Relaxed structures: amorphous C95H5 at 3.389 g/cm³

A learned potential made each cell by melting and quenching, and DFT then relaxed it at 0 K.

A cell of the glass, at a fixed density (C100H6), relaxed in r2SCAN+rVV10:
106
Lattice="8.3942 0 0 0 8.3942 0 0 0 8.3942" pbc="T T T"
C 5.087 6.788 0.064
C 1.177 7.003 0.073
C 5.215 0.744 0.214
C 8.112 3.999 0.214
C 6.67 6.622 0.222
C 5.646 4.569 0.362
C 4.814 2.122 0.518
C 7.266 2.79 0.52
C 5.856 3.15 0.59
C 2.153 4.491 0.58
C 4.467 5.449 0.64
C 7.188 8.011 0.654
C 4.624 7.957 0.907
C 0.34 8.092 0.86
C 6.667 5.438 1.033
C 1.288 1.164 1.09
C 3.157 7.754 1.06
C 1.621 5.859 1.179
C 2.749 3.526 1.601
C 7.88 4.895 1.6
C 2.434 0.455 1.838
C 3.952 2.409 1.76
C 7.776 2.431 1.928
C 2.824 6.473 1.899
C 3.992 5.606 2.031
C 0.813 2.138 2.103
C 6.536 8.343 2.115
H 5.509 3.809 2.153
C 0.48 5.959 2.171
C 0.374 7.57 2.201
C 5.112 7.827 2.366
C 7.696 3.785 2.637
C 3.537 4.286 2.627
C 7.062 1.264 2.667
C 3.355 1.372 2.669
C 4.737 3.344 2.726
H 5.988 5.885 2.71
C 5.003 6.346 2.831
C 1.649 8.053 2.85
H 6.688 3.927 2.931
C 7.705 8.242 2.993
C 2.292 6.76 3.283
C 4.314 0.309 3.475
C 1.08 1.938 3.586
C 1.097 5.94 3.612
C 2.509 2.361 3.707
C 2.768 3.92 3.833
C 1.215 0.496 3.954
C 6.352 1.692 3.968
C 5.433 2.889 4.039
C 0.007 3.964 4.026
C 1.415 4.611 4.248
C 4.602 6.208 4.234
H 6.073 8.081 4.253
C 5.481 0.578 4.385
C 8.301 8.175 4.359
C 3.167 6.645 4.515
C 7.328 4.854 4.575
C 0.151 2.621 4.716
C 0.319 6.774 4.719
H 5.209 6.942 4.706
C 3.453 8.022 4.753
C 2.312 0.494 4.941
C 6.093 4.159 4.894
C 2.945 1.873 4.99
C 3.778 3.966 5.022
C 7.456 6.104 5.005
C 7.297 1.849 5.131
C 4.386 2.576 5.09
C 4.887 5.032 5.053
C 7.699 0.461 5.572
C 1.786 4.78 5.83
C 5.247 0.55 5.914
C 2.361 6.128 5.919
C 1.185 6.984 5.987
C 2.313 2.524 6.132
C 0.811 2.765 6.102
C 1.68 0.018 6.153
C 2.928 3.882 6.153
C 6.632 6.613 6.156
C 4.068 8.115 6.235
C 5.065 2.009 6.352
C 5.29 5.789 6.363
C 6.516 8.249 6.4
C 6.542 2.425 6.461
C 6.494 3.874 6.451
C 0.408 0.555 6.575
C 0.753 4.136 6.739
C 4.438 6.801 7.003
C 2.808 0.217 7.109
C 0.352 1.812 7.196
C 5.381 4.533 7.191
C 7.735 4.579 7.184
C 3.908 3.958 7.3
C 7.517 6.128 7.291
C 3.098 6.282 7.293
C 0.462 6.656 7.251
H 0.102 8.239 7.32
C 2.727 1.757 7.392
C 4.102 2.438 7.59
C 7.299 1.856 7.697
C 6.577 0.503 7.963
C 2.546 7.494 8.116
C 1.454 2.07 8.212
C 1.157 3.683 8.211
C 3.318 5.014 8.161

A cell of the glass, at a fixed density (C98H4), relaxed in r2SCAN+rVV10:
102
Lattice="8.3334 0 0 0 8.3334 0 0 0 8.3334" pbc="T T T"
C 4.364 1.966 0.033
C 5.822 2.54 0.002
C 8.102 3.643 0.105
H 2.074 4.258 0.081
C 7.509 7.155 0.084
H 5.255 8.072 0.171
C 1.28 0.243 0.367
C 0.156 4.906 0.421
C 1.92 7.239 0.395
C 5.797 5.073 0.496
C 6.949 1.777 0.61
C 5.376 3.752 0.698
C 2.893 3.866 0.673
C 3.339 7.477 0.836
C 8.051 2.659 1.03
C 6.705 7.076 1.309
C 3.815 1.705 1.352
C 2.644 2.622 1.396
C 3.461 4.956 1.506
C 1.22 6.511 1.515
C 0.718 5.239 1.638
C 6.1 5.864 1.576
C 3.625 6.273 1.567
C 3.569 0.227 1.829
C 6.186 1.263 1.799
C 1.078 0.354 2.025
C 5.353 3.469 2.149
C 6.122 8.153 2.05
C 4.935 2.072 2.264
C 0.302 2.525 2.421
C 0.755 7.364 2.433
C 1.891 2.623 2.604
C 4.34 4.461 2.589
C 4.736 8.01 2.706
C 2.434 0.299 2.764
C 6.978 0.746 2.881
C 0.096 1.147 2.899
C 5.274 5.597 2.87
C 4.289 6.636 2.868
C 0.69 4.737 3.055
C 6.539 3.801 3.224
C 8.056 3.588 3.308
C 2.637 1.572 3.425
C 2.024 3.787 3.472
C 4.201 1.803 3.564
C 3.529 4.121 3.769
C 3.213 6.443 3.848
C 6.257 5.229 3.921
C 0.894 7.158 3.91
C 4.821 0.495 3.984
C 2.333 7.555 3.967
C 7.207 6.315 4.078
C 6.305 0.617 4.166
C 0.309 5.85 4.153
C 0.493 1.048 4.434
C 4.341 2.982 4.44
C 5.912 3.157 4.467
C 3.007 5.301 4.472
C 2.014 1.293 4.73
C 7.028 7.64 4.737
C 0.084 3.327 4.778
C 1.575 3.5 4.87
C 0.123 8.042 4.909
C 6.525 1.845 4.969
H 4.951 6.461 5.122
C 2.662 0.017 5.199
C 8.017 1.996 5.229
C 4.18 0.123 5.295
C 6.255 4.403 5.277
C 1.958 4.781 5.472
C 2.221 2.419 5.625
C 0.593 5.395 5.609
C 3.724 2.632 5.768
C 7.816 4.279 5.773
C 4.928 7.229 5.874
C 4.358 1.331 6.186
C 6.368 7.574 6.219
C 5.823 1.69 6.261
C 0.545 7.823 6.389
C 2.983 4.806 6.536
C 1.998 8.109 6.529
C 5.474 4.32 6.551
C 0.007 2.059 6.735
C 4.04 3.814 6.694
C 0.721 6.377 6.724
C 6.455 0.544 6.85
C 1.543 2.149 6.952
C 6.175 3.001 7.018
C 7.656 3.363 7.038
C 3.191 5.979 7.084
C 6.798 6.461 7.231
C 4.461 6.64 7.185
C 2.057 6.791 7.278
C 2.201 0.911 7.523
C 3.795 0.916 7.525
C 5.648 5.593 7.489
H 1.701 2.972 7.621
C 7.529 1.056 7.652
C 8.137 5.982 7.796
C 0.018 8.286 7.896
C 4.294 7.838 8.076
C 4.022 3.418 8.182

A cell of the glass, at a fixed density (C99H6), relaxed in r2SCAN+rVV10:
105
Lattice="8.3663 0 0 0 8.3663 0 0 0 8.3663" pbc="T T T"
H 7.166 0.235 0.039
C 5.127 5.51 0.228
C 3.812 0.727 0.34
C 1.399 0.612 0.391
C 2.774 2.858 0.438
H 1.024 5.479 0.359
C 4.234 3.282 0.583
C 2.727 5.177 0.608
C 0.477 3.545 0.699
C 7.546 7.844 0.693
C 5.168 1.251 0.832
C 4.151 4.741 0.945
C 2.624 1.43 0.956
C 0.278 5.877 0.986
C 4.259 7.79 1.007
C 7.566 2.415 1.127
C 2.304 6.606 1.097
C 1.965 3.857 1.164
C 0.379 0.249 1.443
C 8.146 4.603 1.447
C 6.701 4.509 1.479
C 5.008 2.492 1.602
C 5.454 0.095 1.74
C 6.562 7.534 1.691
C 6.418 3.093 1.906
C 3.308 7.256 1.934
C 8.039 1.366 2.006
C 1.053 6.5 2.127
C 4.451 4.964 2.4
C 2.799 1.462 2.491
C 1.795 3.768 2.645
C 6.061 5.259 2.609
C 1.107 7.915 2.629
C 6.391 6.644 2.713
C 4.164 2.286 2.842
C 0.381 4.331 2.773
C 3.725 6.178 2.845
C 2.644 8.29 2.892
C 0.343 1.998 3.08
C 1.737 2.299 3.136
C 5.446 0.253 3.176
C 0.707 5.627 3.227
H 2.752 5.831 3.176
C 6.655 3.171 3.447
C 4.023 3.765 3.403
C 8.118 3.247 3.55
C 7.92 0.992 3.726
C 4.889 1.389 3.82
C 6.246 4.53 3.921
C 5.731 7.328 3.869
C 0.347 8.184 3.885
C 2.658 4.008 3.984
C 4.28 6.724 4.069
C 5.944 2.171 4.446
C 3.253 7.93 4.376
C 1.871 2.855 4.532
C 4.936 4.276 4.469
C 0.662 5.855 4.637
C 8.24 7.106 4.718
C 4.048 0.725 4.853
C 0.377 3.336 4.898
C 7.151 1.399 4.97
C 4.266 5.533 5.008
C 2.878 4.953 5.196
C 6.843 7.26 5.222
H 2.29 2.179 5.285
C 6.929 4.818 5.296
C 0.924 8.12 5.289
C 5.295 3.218 5.44
C 0.028 4.725 5.374
C 1.886 6.037 5.457
C 2.28 7.499 5.485
C 7.788 2.536 5.781
H 4.911 7.253 5.856
C 6.998 0.241 5.973
C 6.609 3.567 6.085
C 6.463 6.035 6.118
C 4.526 0.748 6.186
C 4.876 6.224 6.16
C 4.323 3.326 6.521
C 0.238 0.011 6.579
C 3.064 4.107 6.572
C 5.776 0.71 6.736
C 2.208 1.625 6.844
C 0.271 4.849 6.873
C 1.397 5.837 6.867
C 2.89 7.705 6.987
C 3.419 0.724 7.169
C 8.285 2.276 7.173
C 3.824 6.51 7.233
C 2.18 3.041 7.327
C 0.875 1.139 7.359
C 0.74 7.119 7.447
C 2.778 5.359 7.48
C 7.305 5.692 7.459
C 0.68 3.51 7.572
C 6.344 3.569 7.6
C 4.976 2.961 7.711
H 5.589 7.405 7.847
C 5.827 1.576 7.911
C 7.111 2.33 8.091
C 1.876 7.607 8.234
C 6.376 4.863 8.33
C 8.012 6.688 8.312
C 4.786 6.869 8.336

A cell of the glass, at a fixed density (C97H4), relaxed in r2SCAN+rVV10:
101
Lattice="8.3051 0 0 0 8.3051 0 0 0 8.3051" pbc="T T T"
C 0.062 1.748 0.041
C 4.146 5.129 0.019
C 5.239 7.482 0.037
C 0.82 0.276 0.132
C 6.872 1.65 0.053
C 4.563 2.235 0.17
C 6.298 6.276 0.2
C 5.919 2.854 0.335
C 2.203 4.339 0.777
C 1.967 2.873 0.998
C 8.212 4.22 1.07
C 1.365 6.597 1.081
C 2.927 7.034 1.12
C 5.368 0.158 1.239
C 2.987 0.335 1.154
C 4.293 1.197 1.171
C 0.463 2.699 1.17
C 6.725 0.763 1.291
C 0.551 7.814 1.314
C 3.619 4.714 1.354
C 1.175 5.108 1.524
C 7.59 7.927 1.598
C 5.949 3.434 1.679
C 6.312 5.861 1.665
C 7.003 4.447 1.92
C 3.501 6.066 2.105
H 1.191 0.771 2.236
C 4.6 3.722 2.245
C 2.272 0.939 2.339
C 2.579 2.419 2.327
H 6.22 2.619 2.319
C 0.079 2.153 2.428
C 4.101 2.275 2.432
C 4.934 6.306 2.395
C 6.892 7.017 2.4
C 5.391 7.681 2.461
C 7.302 1.429 2.651
C 1.5 4.997 3.008
C 7.538 4.117 3.306
H 0.28 0.031 3.438
C 1.885 3.484 3.389
C 2.649 6.032 3.384
C 0.482 2.937 3.545
C 5.119 0.22 3.579
C 2.47 0.294 3.606
C 4.847 1.565 3.576
C 4.998 4.294 3.663
C 0.083 5.269 3.721
C 5.076 5.78 3.732
C 7.537 6.57 3.651
C 2.139 7.296 3.896
C 7.13 1.544 4.218
C 6.288 3.71 4.155
C 8.232 7.738 4.25
C 6.234 6.411 4.432
C 5.873 2.238 4.481
C 3.746 5.821 4.529
C 2.76 3.441 4.601
C 2.377 1.045 4.745
C 5.817 7.881 4.721
C 3.903 4.334 4.757
C 7.171 0.248 4.915
C 0.048 2.398 4.871
C 1.168 7.39 5.03
C 3.042 2.223 5.112
C 0.576 4.996 5.058
C 6.74 4.195 5.481
C 8.241 3.82 5.658
C 6.494 5.703 5.678
C 1.648 0.351 5.782
C 0.831 6.182 5.829
C 4.831 7.838 5.81
C 4.068 6.558 5.891
C 0.531 1.433 6.047
C 5.56 2.172 6.023
C 4.521 4.323 6.114
C 4.043 1.95 6.211
C 7.545 0.605 6.28
C 5.82 3.545 6.391
C 5.162 5.616 6.398
C 7.689 6.262 6.368
C 4.012 0.542 6.498
H 7.805 8.001 6.81
C 2.69 0.019 6.897
C 6.333 1.126 6.973
C 0.586 3.782 7.048
C 1.72 6.052 7.043
C 3.007 6.854 6.965
C 5.291 0.025 7.132
C 0.882 2.319 7.247
C 3.496 4.18 7.241
C 3.567 2.664 7.527
C 1.989 4.598 7.453
C 6.3 3.957 7.727
C 5.517 5.245 7.841
C 7.733 6.017 7.794
C 2.237 2.132 7.991
C 7.824 4.428 7.961
C 0.797 6.693 8.035
C 2.235 0.648 8.195
C 3.773 6.651 8.245

A cell of the glass, at a fixed density (C99H6), relaxed in r2SCAN+rVV10:
105
Lattice="8.3663 0 0 0 8.3663 0 0 0 8.3663" pbc="T T T"
C 1.043 0.738 0.157
C 0.736 2.985 0.205
C 2.146 3.567 0.215
C 8.073 6.793 0.223
C 7.277 1.607 0.347
C 3.96 5.815 0.412
C 4.923 4.735 0.457
C 2.146 7.242 0.469
C 0.133 5.264 0.55
C 4.258 8.282 0.592
C 1.719 4.938 0.712
C 6.567 0.438 0.789
C 4.613 6.929 0.782
C 4.517 3.309 1.03
C 7.101 7.48 1.311
C 2.734 1.553 1.362
C 3.021 3.018 1.365
C 6.819 3.612 1.385
C 1.188 1.173 1.582
C 6 5.405 1.636
C 5.747 6.799 1.64
H 6.185 0.777 1.733
C 0.546 2.548 1.681
C 7.484 4.89 1.72
C 7.491 2.4 1.751
C 3.815 0.662 1.904
C 2.018 7.382 2.037
C 2.122 4.978 2.091
C 5.427 3.449 2.189
C 0.801 0.074 2.539
C 2.526 3.68 2.642
H 3.701 5.591 2.582
C 1.849 6.106 2.656
C 7.826 7.636 2.702
C 3.342 7.872 2.693
C 4.938 1.07 2.79
C 5.476 4.814 2.903
C 4.817 7.144 2.914
C 1.108 3.157 2.969
C 6.983 2.174 3.08
C 5.532 2.372 3.178
C 7.833 5.018 3.214
C 4.43 5.75 3.345
C 5.446 8.362 3.434
C 8.294 6.435 3.646
C 0.58 0.883 3.807
C 1.386 2.01 3.761
C 6.82 0.004 3.871
C 6.557 4.732 3.856
C 3.301 3.283 4.034
C 0.371 4.055 3.99
C 1.491 6.187 4.007
C 7.535 1.313 4.078
C 3.05 8.051 4.114
C 2.59 2.038 4.187
C 4.701 2.668 4.469
C 3.709 5.625 4.615
H 4.438 1.623 4.674
C 1.39 4.898 4.713
H 0.845 0.266 4.772
C 2.988 0.839 4.76
C 2.668 6.815 4.77
C 2.812 4.421 4.88
C 7.831 6.718 4.983
C 6.644 4.358 5.141
C 7.043 7.733 5.14
C 7.869 3.529 5.335
C 7.452 2.002 5.519
C 4.444 5.328 5.908
C 5.06 2.889 5.95
C 1.075 0.438 6.094
C 2.53 0.836 6.111
C 5.524 4.293 6.105
C 0.954 5.208 6.176
C 0.107 6.414 6.231
C 2.421 6.937 6.228
C 4.7 7.855 6.338
C 6.157 1.958 6.358
C 3.135 4.563 6.358
C 5.086 6.556 6.398
C 8.223 1.115 6.499
H 1.127 3.202 6.488
C 0.344 3.946 6.528
C 1.104 7.471 6.624
C 7.092 8.244 6.56
C 3.285 8.009 6.714
C 5.725 0.469 6.832
C 2.276 5.623 6.854
C 2.852 1.911 7.046
C 4.151 2.538 7.151
C 7.438 6.828 7.228
C 2.949 3.409 7.28
C 6.171 6.155 7.285
C 5.9 4.716 7.57
C 6.391 2.435 7.841
C 0.146 1.66 7.951
C 8.236 4.053 7.967
H 5.805 6.685 8.14
C 6.833 3.757 8.189
C 0.909 7.647 8.214
C 3.08 8.215 8.181
C 5.329 0.662 8.336
C 2.471 1.149 8.289
C 5.009 2.226 8.33
C 2.54 5.888 8.347

A cell of the glass, at a fixed density (C100H6), relaxed in r2SCAN+rVV10:
106
Lattice="8.3942 0 0 0 8.3942 0 0 0 8.3942" pbc="T T T"
C 5.124 1.512 0.194
C 4.313 4.994 0.199
C 6.518 0.948 0.38
H 8.354 3.855 0.419
H 6.973 4.186 0.387
C 4.706 6.472 0.461
C 0.552 0.244 0.637
C 1.995 4.185 0.596
C 0.42 1.716 0.676
C 2.019 0.04 0.764
C 2.534 2.83 0.843
C 6.092 6.646 0.934
C 2.43 7.033 0.879
C 7.415 1.976 0.969
C 3.816 7.174 1.29
C 0.163 6.479 1.438
C 6.544 8.083 1.399
C 4.627 1.9 1.587
C 4.129 4.434 1.585
C 1.516 2.099 1.69
C 3.698 3.036 1.689
C 8.087 7.936 1.725
C 2.046 4.917 1.921
C 1.643 6.335 1.944
C 2.195 0.778 2.03
C 7.736 5.522 2.209
C 7.181 2.332 2.33
C 6.314 5.855 2.275
C 3.598 1.036 2.399
H 7.525 3.36 2.423
C 4.219 7.968 2.456
C 5.105 4.803 2.644
C 5.703 2.231 2.685
C 5.725 8.164 2.715
C 1.651 2.809 3.019
C 0.001 0.008 3.121
C 3.153 2.569 3.065
C 1.332 4.311 3.133
C 8.227 4.699 3.133
C 1.508 0.011 3.313
C 2.066 7.01 3.386
C 3.586 6.996 3.416
C 5.756 1.032 3.549
C 7.974 1.54 3.488
C 5.251 3.442 3.531
C 6.27 6.984 3.474
C 4.312 5.596 3.617
C 0.972 2.134 4.111
H 4.835 0.913 4.167
C 3.841 3.17 4.18
C 7.579 7.477 4.181
C 7.399 4.339 4.369
C 3.421 4.594 4.404
C 6.86 1.335 4.482
C 1.926 4.833 4.491
C 5.322 6.422 4.49
C 1.576 0.84 4.578
C 6.083 3.68 4.691
H 8.122 3.638 4.779
C 1.911 6.31 4.845
C 4.135 7.243 4.783
C 8.127 6.484 5.135
C 4.162 0.148 5.277
C 7.347 0.176 5.253
C 2.909 0.895 5.422
C 6.391 2.443 5.427
C 1.047 2.837 5.4
C 7.32 5.344 5.477
C 3.691 2.292 5.562
C 0.386 0.669 5.7
C 5.938 5.888 5.725
C 3.252 6.397 5.661
C 1.559 4.099 5.816
C 3.758 4.968 5.774
C 0.87 6.755 5.935
C 5.181 4.687 6.041
C 5.126 2.042 6.133
C 5.041 0.606 6.346
C 0.34 2.073 6.401
C 7.397 2.81 6.505
C 6.393 8.297 6.46
C 0.96 8.11 6.584
C 2.898 4.224 6.702
C 7.594 4.378 6.687
C 2.417 0.032 6.751
C 3.384 2.868 6.945
C 5.952 6.879 6.88
C 3.158 7.076 6.944
C 0.623 4.598 6.973
C 0.914 5.996 7.272
H 7.03 2.531 7.5
C 4.887 2.735 7.48
C 5.312 4.234 7.543
C 7.126 0.357 7.603
C 4.573 7.266 7.602
C 4.382 0.419 7.83
C 0.979 2.322 7.78
C 0.015 8.066 7.811
C 2.49 2.14 7.906
C 6.695 4.706 7.868
C 2.316 6.284 7.909
C 2.843 0.701 7.971
C 2.891 4.928 8.034
C 6.807 6.195 8.061
C 0.817 3.788 8.179
C 8.272 6.574 8.212
